Relaxed crystal structures

V6CrSi (Pm-3), relaxed in r2SCAN:
{"group": "Pm-3", "cell": {"a": 4.692}, "sites": [["V", "6f", 0.2471, 0, 0.5], ["Cr", "1a", 0, 0, 0], ["Si", "1b", 0.5, 0.5, 0.5]]}
